Relaxed structures from a DFT study of MoOCl3 adsorbed on Si-terminated tetragonal MoSi2(112)

They can include metastable forms and reference structures, such as a clean host or a free molecule. Learned potentials proposed many of the starting structures, and made any amorphous part.

A slab (Cl3Mo25OSi60), relaxed in rev-vdW-DF2 with the first 48 atoms held:
89
Lattice="12.8556 0 0 -3.222 9.6417 0 0 0 25" pbc="T T F"
Si 3.178 3.18 6
Si 9.606 3.18 6
Si -0.039 6.394 6
Si 6.389 6.394 6
Si 3.172 9.608 6
Si 9.6 9.608 6
Si 5.609 2.397 6.673
Si 12.036 2.397 6.673
Si 2.392 5.611 6.673
Si 8.82 5.611 6.673
Si -0.825 8.825 6.673
Si 5.603 8.825 6.673
Mo 1.581 1.583 7.321
Mo 8.009 1.583 7.321
Mo 4.793 4.797 7.321
Mo 11.22 4.797 7.321
Mo 1.576 8.011 7.321
Mo 8.004 8.011 7.321
Si 3.982 0.769 7.968
Si 10.41 0.769 7.968
Si 0.765 3.983 7.968
Si 7.193 3.983 7.968
Si 3.977 7.197 7.968
Si 10.404 7.197 7.968
Si 3.196 3.199 8.641
Si 9.624 3.199 8.641
Si -0.02 6.413 8.641
Si 6.407 6.413 8.641
Si 3.191 9.627 8.641
Si 9.619 9.627 8.641
Mo 5.597 2.385 9.289
Mo 12.024 2.385 9.289
Mo 2.38 5.599 9.289
Mo 8.808 5.599 9.289
Mo -0.836 8.813 9.289
Mo 5.591 8.813 9.289
Si 1.57 1.571 9.937
Si 7.997 1.571 9.937
Si 4.781 4.785 9.937
Si 11.209 4.785 9.937
Si 1.564 7.999 9.937
Si 7.992 7.999 9.937
Si 4 0.787 10.609
Si 10.428 0.787 10.609
Si 0.784 4.001 10.609
Si 7.212 4.001 10.609
Si 3.995 7.215 10.609
Si 10.423 7.215 10.609
Mo 3.174 9.606 11.208
Mo 3.195 3.188 11.268
Mo 9.618 3.161 11.295
Mo -0.031 6.405 11.258
Mo 6.401 6.419 11.274
Mo 9.607 9.623 11.271
Si 5.617 2.366 11.847
Si 2.38 5.623 11.843
Si -0.815 8.84 11.842
Si 5.559 8.847 11.841
Si 12.036 2.391 11.86
Si 8.812 5.626 11.852
Si 7.987 1.528 12.59
Si 1.594 1.567 12.747
Si -1.602 4.803 12.701
Si 4.807 4.761 12.699
Si 1.632 8.037 12.73
Si 8.015 8.002 12.722
Mo 4.027 0.819 13.191
Mo 10.447 0.828 13.242
Mo 0.803 4.027 13.172
Mo 7.254 3.977 13.15
Mo 4.014 7.221 13.154
Mo -2.404 7.251 13.166
Si 3.207 3.148 13.865
Si 9.646 3.193 13.925
Si 6.455 6.228 13.879
Si 0.027 6.363 13.854
Si -3.203 9.588 13.869
Si 5.872 8.459 14.239
Si -0.595 2.331 14.346
Si 2.644 5.503 14.311
Si 9.125 5.504 14.316
Si -0.542 8.705 14.308
Si 3.169 9.476 14.295
Si 5.772 2.292 14.388
Mo 8.097 1.709 15.123
O 9.461 0.141 15.169
Cl 2.768 8.91 16.355
Cl 6.178 2.708 16.537
Cl 9.526 2.682 16.8

A slab (Cl3Mo25OSi60), relaxed in rev-vdW-DF2 with the first 48 atoms held:
89
Lattice="12.8556 0 0 -3.222 9.6417 0 0 0 25" pbc="T T F"
Si 3.178 3.18 6
Si 9.606 3.18 6
Si -0.039 6.394 6
Si 6.389 6.394 6
Si 3.172 9.608 6
Si 9.6 9.608 6
Si 5.609 2.397 6.673
Si 12.036 2.397 6.673
Si 2.392 5.611 6.673
Si 8.82 5.611 6.673
Si -0.825 8.825 6.673
Si 5.603 8.825 6.673
Mo 1.581 1.583 7.321
Mo 8.009 1.583 7.321
Mo 4.793 4.797 7.321
Mo 11.22 4.797 7.321
Mo 1.576 8.011 7.321
Mo 8.004 8.011 7.321
Si 3.982 0.769 7.968
Si 10.41 0.769 7.968
Si 0.765 3.983 7.968
Si 7.193 3.983 7.968
Si 3.977 7.197 7.968
Si 10.404 7.197 7.968
Si 3.196 3.199 8.641
Si 9.624 3.199 8.641
Si -0.02 6.413 8.641
Si 6.407 6.413 8.641
Si 3.191 9.627 8.641
Si 9.619 9.627 8.641
Mo 5.597 2.385 9.289
Mo 12.024 2.385 9.289
Mo 2.38 5.599 9.289
Mo 8.808 5.599 9.289
Mo -0.836 8.813 9.289
Mo 5.591 8.813 9.289
Si 1.57 1.571 9.937
Si 7.997 1.571 9.937
Si 4.781 4.785 9.937
Si 11.209 4.785 9.937
Si 1.564 7.999 9.937
Si 7.992 7.999 9.937
Si 4 0.787 10.609
Si 10.428 0.787 10.609
Si 0.784 4.001 10.609
Si 7.212 4.001 10.609
Si 3.995 7.215 10.609
Si 10.423 7.215 10.609
Mo 3.172 9.606 11.218
Mo 3.196 3.186 11.268
Mo 9.618 3.163 11.295
Mo -0.031 6.405 11.257
Mo 6.403 6.416 11.284
Mo 9.601 9.624 11.274
Si 5.613 2.372 11.838
Si 2.385 5.614 11.845
Si -0.821 8.843 11.843
Si 5.561 8.845 11.837
Si 12.035 2.397 11.861
Si 8.82 5.621 11.856
Si 7.985 1.532 12.579
Si 4.803 4.757 12.713
Si 11.249 4.801 12.696
Si 1.609 8.016 12.712
Si 8.022 8.008 12.711
Si 1.59 1.572 12.754
Mo 4.03 0.812 13.19
Mo 0.804 4.03 13.173
Mo 7.278 3.963 13.159
Mo 4.01 7.224 13.158
Mo -2.403 7.26 13.165
Mo 10.429 0.851 13.251
Si 3.203 3.169 13.861
Si 6.46 6.208 13.89
Si 0.007 6.361 13.858
Si -3.206 9.602 13.873
Si 9.656 3.218 13.983
Si 3.183 9.526 14.108
Si 5.903 8.438 14.234
Si 9.132 5.534 14.329
Si 2.598 5.551 14.325
Si -0.54 8.707 14.314
Si 5.716 2.339 14.378
Si -0.617 2.356 14.354
O 9.494 0.154 15.122
Mo 8.038 1.655 15.088
Cl 6.124 2.946 16.447
Cl 3.459 9.41 16.426
Cl 9.554 2.751 16.7

A slab (Cl3Mo25OSi60), relaxed in rev-vdW-DF2 with the first 48 atoms held:
89
Lattice="12.8556 0 0 -3.222 9.6417 0 0 0 25" pbc="T T F"
Si 3.178 3.18 6
Si 9.606 3.18 6
Si -0.039 6.394 6
Si 6.389 6.394 6
Si 3.172 9.608 6
Si 9.6 9.608 6
Si 5.609 2.397 6.673
Si 12.036 2.397 6.673
Si 2.392 5.611 6.673
Si 8.82 5.611 6.673
Si -0.825 8.825 6.673
Si 5.603 8.825 6.673
Mo 1.581 1.583 7.321
Mo 8.009 1.583 7.321
Mo 4.793 4.797 7.321
Mo 11.22 4.797 7.321
Mo 1.576 8.011 7.321
Mo 8.004 8.011 7.321
Si 3.982 0.769 7.968
Si 10.41 0.769 7.968
Si 0.765 3.983 7.968
Si 7.193 3.983 7.968
Si 3.977 7.197 7.968
Si 10.404 7.197 7.968
Si 3.196 3.199 8.641
Si 9.624 3.199 8.641
Si -0.02 6.413 8.641
Si 6.407 6.413 8.641
Si 3.191 9.627 8.641
Si 9.619 9.627 8.641
Mo 5.597 2.385 9.289
Mo 12.024 2.385 9.289
Mo 2.38 5.599 9.289
Mo 8.808 5.599 9.289
Mo -0.836 8.813 9.289
Mo 5.591 8.813 9.289
Si 1.57 1.571 9.937
Si 7.997 1.571 9.937
Si 4.781 4.785 9.937
Si 11.209 4.785 9.937
Si 1.564 7.999 9.937
Si 7.992 7.999 9.937
Si 4 0.787 10.609
Si 10.428 0.787 10.609
Si 0.784 4.001 10.609
Si 7.212 4.001 10.609
Si 3.995 7.215 10.609
Si 10.423 7.215 10.609
Mo 3.186 3.184 11.251
Mo 9.605 3.196 11.274
Mo -0.022 6.402 11.266
Mo 6.401 6.38 11.281
Mo 3.184 9.627 11.287
Mo 9.608 9.619 11.259
Si 12.036 2.411 11.842
Si 2.394 5.603 11.84
Si -0.831 8.824 11.844
Si 5.585 2.411 11.85
Si 8.809 5.617 11.855
Si 5.604 8.826 11.85
Si 4.786 4.77 12.574
Si 1.594 1.577 12.724
Si 8.022 1.58 12.71
Si 11.224 4.787 12.743
Si 1.581 7.971 12.727
Si 8.022 8.003 12.706
Mo 4.009 0.793 13.162
Mo 10.456 0.83 13.166
Mo 0.799 4.027 13.178
Mo 7.21 4.068 13.242
Mo -2.417 7.243 13.17
Mo 4.063 7.176 13.169
Si 3.212 3.155 13.908
Si 9.649 3.168 13.87
Si -0.02 6.385 13.86
Si 3.242 9.429 13.889
Si 9.633 9.577 13.859
Si 6.441 6.423 14.05
Si 5.886 2.006 14.279
Si -0.558 2.297 14.316
Si 9.041 5.553 14.34
Si 5.898 8.746 14.311
Si -0.657 8.786 14.326
Si 2.478 5.553 14.397
O 6.333 3.374 15.102
Mo 4.8 4.813 15.127
Cl 2.836 6.162 16.441
Cl 6.404 6.137 16.554
Cl 4.075 3.296 16.891
